Relaxed structures: I41/a HfGeO4(001) on Pna21 BeSiN2(010)

1 cell of HfGeO4(001) on 1 of BeSiN2(010), with [010] along [001]; the film is strained by +2.6% and −3.6% in the plane and +0.7% along its normal. The learned potential PET-MAD placed the film on the substrate, for up to three pairs of terminations. DFT then relaxed up to 6 Å on each side of the interface, with the rest of the substrate held and the rest of the film rigid, and the same atoms of each slab alone.

The interface (12 Be, 7 Ge, 7 Hf, 24 N, 28 O and 12 Si atoms), relaxed in r2SCAN+rVV10:
90
Lattice="4.6722 0 0 0 4.9695 0 0 0 48" pbc="T T F"
N 2.988 2.101 6.797
N 0.619 0.455 6.861
Si 2.255 0.672 7.05
Be 4.55 1.942 7.005
N 0.571 2.904 8.242
Be 2.351 2.931 8.15
Si 0.01 4.538 8.203
N 2.936 4.565 8.193
N 0.56 0.411 9.651
Be 2.334 0.413 9.71
Si 0.004 2.058 9.676
N 2.931 2.089 9.689
N 0.593 2.878 11.082
Si 2.339 2.907 11.097
N 2.9 4.547 11.115
Be 0.002 4.559 11.098
N 0.59 0.394 12.548
Si 2.339 0.422 12.531
Be 0.002 2.075 12.53
N 2.9 2.062 12.513
N 2.926 4.576 13.949
N 0.564 2.907 13.984
Be 2.338 2.895 13.968
Si 0.003 4.548 13.966
N 0.564 0.422 15.383
Be 2.338 0.41 15.399
Si 0.003 2.063 15.4
N 2.926 2.091 15.418
N 0.59 2.878 16.819
Si 2.339 2.907 16.836
Be 0.002 4.559 16.837
N 2.9 4.547 16.854
N 0.589 0.397 18.272
Si 2.338 0.421 18.273
Be 0.002 2.075 18.264
N 2.902 2.062 18.251
N 0.566 2.914 19.714
Be 2.337 2.895 19.69
Si 0.003 4.555 19.689
N 2.925 4.572 19.7
N 0.571 0.442 21.084
Si 0.009 2.078 21.138
N 2.931 2.072 21.133
Be 2.335 0.409 21.177
Si 2.333 2.892 22.516
N 0.601 2.955 22.535
Be 0.021 4.6 22.527
N 2.957 4.485 22.676
O 0.689 0.558 23.662
O 2.812 2.068 23.858
Ge 2.267 0.046 24.36
Hf 0.065 2.189 24.67
O 1.273 3.773 25.334
O 3.594 0.428 25.483
O 1.2 1.259 26.239
O 3.726 2.941 26.358
Hf 0.068 4.609 27.118
Ge 2.419 2.119 27.198
O 1.593 3.446 28.008
O 3.24 0.808 28.051
O 0.902 0.822 28.902
O 3.94 3.475 28.935
Ge 0.077 2.135 29.761
Hf 2.414 4.62 29.802
O 3.48 1.307 30.653
O 1.344 2.968 30.654
O 1.342 0.485 31.55
O 3.482 3.791 31.552
Hf 2.413 2.135 32.403
Ge 0.078 4.62 32.446
O 3.954 0.988 33.285
O 0.874 3.282 33.285
O 1.617 0.986 34.181
O 3.211 3.283 34.183
Ge 2.414 4.619 35.023
Hf 0.078 2.135 35.064
O 3.68 0.483 35.916
O 1.144 3.792 35.915
O 1.152 1.295 36.842
O 3.673 2.979 36.842
Hf 0.076 4.622 37.66
Ge 2.413 2.137 37.754
O 3.239 0.774 38.516
O 1.584 3.497 38.516
O 0.947 0.896 39.55
O 3.876 3.378 39.55
Hf 2.41 4.622 40.257
Ge 0.074 2.137 40.505
O 3.55 1.046 41.236
O 1.274 3.224 41.234

The strained slab of I41/a HfGeO4(001) alone (7 Ge, 7 Hf and 28 O atoms), relaxed in r2SCAN+rVV10:
42
Lattice="4.6722 0 0 0 4.9695 0 0 0 30.72" pbc="T T F"
O 1.411 0.918 6.552
O 3.424 3.349 6.552
Ge 2.418 4.618 7.265
Hf 0.081 2.133 7.537
O 3.627 0.537 8.236
O 1.208 3.729 8.236
O 1.142 1.283 9.256
O 3.693 2.985 9.255
Hf 0.081 4.619 10.042
Ge 2.417 2.134 10.12
O 3.241 0.796 10.933
O 1.594 3.472 10.933
O 0.899 0.806 11.855
O 3.935 3.461 11.855
Ge 0.081 2.133 12.69
Hf 2.417 4.619 12.732
O 3.483 1.305 13.583
O 1.347 2.966 13.583
O 1.345 0.483 14.48
O 3.485 3.789 14.481
Hf 2.417 2.134 15.333
Ge 0.081 4.619 15.375
O 3.957 0.986 16.215
O 0.877 3.281 16.214
O 1.62 0.984 17.111
O 3.214 3.281 17.113
Hf 0.081 2.134 17.994
Ge 2.417 4.618 17.952
O 3.683 0.482 18.845
O 1.147 3.79 18.845
O 1.155 1.293 19.772
O 3.676 2.978 19.771
Hf 0.079 4.62 20.59
Ge 2.416 2.136 20.683
O 3.242 0.772 21.446
O 1.587 3.496 21.446
O 0.95 0.895 22.479
O 3.879 3.376 22.479
Hf 2.414 4.621 23.187
Ge 0.077 2.136 23.435
O 3.553 1.045 24.166
O 1.277 3.223 24.163

The interface (12 Be, 7 Ge, 7 Hf, 24 N, 28 O and 12 Si atoms), relaxed in r2SCAN+rVV10:
90
Lattice="4.6722 0 0 0 4.9695 0 0 0 48" pbc="T T F"
N 0.585 2.895 6.732
N 2.971 4.52 6.799
Si 2.186 3.055 6.961
Be 4.576 4.339 6.954
Si 2.341 0.424 8.144
Be 0.004 2.042 8.072
N 2.92 2.042 8.121
N 0.595 0.374 8.173
N 0.569 2.905 9.624
Be 2.33 2.905 9.646
Si 0.003 4.543 9.615
N 2.925 4.585 9.589
N 0.564 0.425 11.018
Be 2.338 0.41 11.03
Si 0.003 2.063 11.031
N 2.926 2.091 11.048
N 0.59 2.878 12.449
Si 2.339 2.907 12.466
N 2.9 4.547 12.484
Be 0.002 4.559 12.468
N 0.59 0.394 13.918
Si 2.339 0.422 13.901
Be 0.002 2.075 13.899
N 2.9 2.062 13.883
Be 2.338 2.895 15.337
Si 0.003 4.548 15.336
N 2.926 4.576 15.319
N 0.564 2.907 15.354
N 0.564 0.422 16.752
Be 2.338 0.41 16.769
Si 0.003 2.063 16.77
N 2.926 2.091 16.787
N 0.591 2.881 18.184
Si 2.34 2.908 18.207
N 2.902 4.549 18.218
Be 0.002 4.557 18.203
Si 2.341 0.427 19.628
N 2.902 2.066 19.627
Be 4.671 2.076 19.618
N 0.592 0.397 19.656
N 2.933 4.57 21.043
N 0.564 2.908 21.052
Be 2.333 2.912 21.122
Si 0.009 4.546 21.076
Be 2.346 0.409 22.409
Si 4.664 2.045 22.43
N 0.581 0.424 22.498
N 2.952 2.105 22.533
O 0.744 2.847 23.692
O 2.798 0.071 23.937
Ge 2.265 1.865 24.342
Hf 4.584 4.45 24.709
O 0.992 1.077 25.429
O 3.384 2.73 25.401
O 3.517 0.249 26.425
O 0.955 3.544 26.352
Hf 4.553 1.907 27.183
Ge 2.211 4.386 27.26
O 1.394 0.752 28.08
O 3.035 3.057 28.08
O 3.739 0.763 29.004
O 0.701 3.078 28.981
Ge 4.554 4.397 29.828
Hf 2.218 1.913 29.87
O 1.148 0.261 30.721
O 3.284 3.569 30.721
O 3.286 1.084 31.619
O 1.146 2.747 31.618
Ge 4.554 1.913 32.514
Hf 2.217 4.397 32.471
O 0.678 0.575 33.353
O 3.758 3.25 33.353
O 1.421 3.248 34.249
O 3.015 0.576 34.251
Ge 2.218 1.912 35.09
Hf 4.554 4.398 35.132
O 0.948 1.085 35.983
O 3.484 2.745 35.983
O 3.477 0.272 36.909
O 0.956 3.557 36.91
Hf 4.552 1.914 37.728
Ge 2.217 4.399 37.822
O 1.388 0.79 38.584
O 3.043 3.036 38.584
O 3.68 0.671 39.617
O 0.751 3.158 39.617
Hf 2.214 1.915 40.325
Ge 4.55 4.399 40.573
O 1.078 0.517 41.302
O 3.354 3.308 41.304
